Relaxed structures: BiAlB2O6

In BiAlB2O6, one O atom in 24 (site 2 of 3) was replaced by F or S. All runs used one cell of 40 atoms, in which the atoms and the lattice relaxed.

F substituting for O (site 2 of 3) in BiAlB2O6 (C2), 1 in 24, spin-polarized, relaxed in PBEsol:
40
Lattice="5.4136 -0.1097 6.5733 1.7256 6.1011 -6.8897 -1.7749 5.9373 6.735" pbc="T T T"
O 3.08 6.808 -3.207
O 1.375 5.671 -2.06
B 2.294 6.712 -2.105
O 2.27 7.539 -1.008
Bi 3.487 3.034 -0.233
Bi 0.045 6.118 -0.159
Bi 3.625 8.905 -0.073
Bi 0.019 11.87 -0.078
O 1.376 4.214 0.348
O 4.917 7.293 0.486
O 1.309 10.343 0.647
B 1.295 3.628 1.568
B 4.871 6.517 1.627
O 5.879 5.538 1.691
O 2.368 2.713 1.787
O 2.229 8.54 1.782
B 1.231 9.526 1.759
O 0.405 3.728 2.582
O 3.992 6.578 2.635
O 0.348 9.576 2.772
Al 6.248 4.562 3.143
Al 2.666 7.536 3.186
Al 2.527 1.887 3.298
Al -0.88 4.636 3.296
O 4.906 9.649 3.468
O 4.899 3.669 3.761
O 1.368 6.552 3.756
O 3.044 8.634 4.527
B 4.075 9.579 4.531
O 2.992 2.722 4.744
B 4.073 3.644 4.83
O -0.474 5.529 4.792
B 0.538 6.507 4.807
O 4.077 10.371 5.663
O 0.532 7.296 5.935
O 4.094 4.324 6.003
O 3.114 7.593 7.514
B 3.16 6.71 8.483
O 3.977 5.675 8.637
F 2.189 6.795 9.597

F substituting for O (site 2 of 3) in BiAlB2O6 (C2), 1 in 24, spin-polarized, relaxed in r2SCAN (doubtful: it relaxed to a cell whose proportions differ from the given one's by over 8%):
40
Lattice="5.7448 -0.1306 6.5847 1.7164 5.6306 -6.8344 -1.7718 5.4205 6.6272" pbc="T T T"
O 3.29 6.089 -3.079
O 1.321 5.286 -2.079
B 2.395 6.163 -2.07
O 2.42 7.017 -1.001
Bi 0.027 5.888 -0.243
Bi 3.595 2.927 -0.146
O 1.378 3.798 0.342
O 5.072 6.797 0.536
O 1.315 9.576 0.629
B 1.321 3.238 1.562
B 5.084 5.988 1.649
O 6.2 5.147 1.738
B 1.292 8.744 1.723
O 2.391 7.878 1.774
O 2.505 2.494 1.864
O 0.347 3.203 2.5
O 4.136 5.887 2.589
O 0.354 8.665 2.678
Al 6.564 4.122 3.147
Al 2.822 6.848 3.159
Al 2.741 1.624 3.33
O 5.159 8.753 3.451
O 1.536 5.846 3.716
O 5.232 3.205 3.762
O 3.192 7.945 4.491
B 4.316 8.767 4.509
O 3.221 2.505 4.74
O -0.422 5.012 4.717
B 0.679 5.879 4.742
B 4.355 3.356 4.777
O 4.409 9.561 5.626
O 4.393 4.16 5.86
O 0.743 6.648 5.877
Bi -1.692 5.428 6.688
Bi 2.055 2.724 6.775
O 3.28 7.011 7.478
B 3.42 6.132 8.432
O 4.361 5.232 8.63
F 2.351 6.017 9.46
Al 4.852 4.017 9.814

F substituting for O (site 2 of 3) in BiAlB2O6 (C2), 1 in 24, spin-polarized, relaxed in HSE06:
40
Lattice="5.5066 -0.1808 6.6997 1.6483 6.1653 -6.9989 -1.7373 5.9007 6.7436" pbc="T T T"
O 3.108 6.785 -3.173
O 1.244 5.788 -2.153
B 2.26 6.735 -2.131
O 2.275 7.537 -1.025
Bi 0.017 11.866 -0.197
Bi 3.462 2.952 -0.12
Bi 3.617 8.883 -0.106
O 1.411 3.973 0.363
O 4.886 7.304 0.478
O 1.288 10.369 0.57
B 1.309 3.478 1.606
B 4.875 6.561 1.635
O 5.9 5.612 1.727
O 2.204 8.595 1.749
B 1.212 9.58 1.693
O 2.382 2.583 1.904
O 0.399 3.659 2.581
O 3.986 6.653 2.626
O 0.316 9.668 2.68
Al 6.265 4.605 3.15
Al 2.657 7.609 3.166
Al -0.849 4.605 3.285
Al 2.628 1.782 3.403
O 4.927 9.664 3.476
O 4.92 3.685 3.725
O 1.365 6.614 3.715
O 3.035 8.69 4.502
B 4.103 9.573 4.539
O 3.096 2.683 4.804
B 4.128 3.652 4.809
O -0.401 5.485 4.774
B 0.591 6.474 4.791
O 4.192 10.306 5.699
O 4.169 4.399 5.93
O 0.627 7.195 5.954
Bi 5.479 6.012 6.439
O 3.113 7.407 7.62
B 3.258 6.568 8.601
O 4.129 5.59 8.764
F 2.316 6.656 9.738

S substituting for O (site 2 of 3) in BiAlB2O6 (C2), 1 in 24, relaxed in PBEsol:
40
Lattice="5.3873 0.0136 6.465 1.7753 5.9515 -6.7174 -1.8346 6.053 6.7928" pbc="T T T"
O 2.807 6.973 -3.042
O 1.022 5.896 -1.995
B 2.017 6.885 -1.969
O 2.055 7.633 -0.807
Bi 3.459 9.041 -0.025
Bi -0.022 6.046 0.055
O 4.822 7.455 0.443
O 1.35 4.487 0.543
O 1.317 10.556 0.917
B 4.803 6.606 1.523
B 1.379 3.696 1.65
O 5.832 5.645 1.567
O 2.407 2.728 1.686
O 2.222 8.753 2.027
B 1.242 9.765 2.042
O 3.902 6.575 2.521
O 0.575 3.667 2.732
Al 6.173 4.772 3.101
O 0.369 9.856 3.068
Al 2.687 7.555 3.24
Al 2.426 1.957 3.287
Al -0.769 4.506 3.423
O 4.827 3.822 3.666
O 1.341 6.601 3.744
O 5.138 9.392 3.699
O 2.787 3.066 4.616
B 3.922 3.897 4.661
O 3.261 8.361 4.718
B 4.269 9.346 4.729
B 0.583 6.481 4.845
O -0.327 5.411 4.894
O 3.94 4.681 5.792
O 4.22 10.123 5.864
O 0.556 7.287 5.96
Bi 5.335 11.854 6.406
Bi 1.868 8.84 6.582
O 3.126 7.43 7.55
O 4.172 5.609 8.545
B 3.179 6.577 8.606
S 2.16 6.432 10.106

S substituting for O (site 2 of 3) in BiAlB2O6 (C2), 1 in 24, relaxed in r2SCAN:
40
Lattice="5.4733 -0.0545 6.3689 1.7987 5.826 -6.6757 -1.9035 5.8381 6.6616" pbc="T T T"
O 2.846 6.745 -3.071
O 1.017 5.767 -2.011
B 2.047 6.713 -2.008
O 2.118 7.486 -0.871
Bi -0.066 11.558 -0.1
Bi -0.021 5.958 0.038
O 4.867 7.257 0.407
O 1.336 4.397 0.512
O 1.305 10.318 0.883
O 5.89 5.444 1.508
B 4.834 6.369 1.451
O 2.427 2.658 1.646
B 1.366 3.583 1.597
O 2.219 8.484 1.935
B 1.221 9.471 1.961
O 3.877 6.276 2.388
O 0.517 3.504 2.634
O 0.303 9.502 2.948
Al 6.258 4.55 3.017
Al 2.684 7.265 3.121
Al 2.454 1.825 3.208
Al -0.826 4.316 3.331
O 4.918 3.602 3.583
O 1.326 6.336 3.622
O 5.207 8.999 3.559
O 2.84 2.937 4.522
B 3.995 3.737 4.551
O 3.278 8.07 4.583
B 4.336 8.992 4.587
B 0.561 6.266 4.719
O -0.399 5.249 4.781
O 4.027 4.563 5.643
O 4.349 9.76 5.723
O 0.587 7.08 5.82
Bi 1.893 8.61 6.459
Bi 1.732 3.022 6.607
O 3.132 7.207 7.429
O 4.193 5.371 8.382
B 3.169 6.298 8.432
S 2.054 6.041 9.843
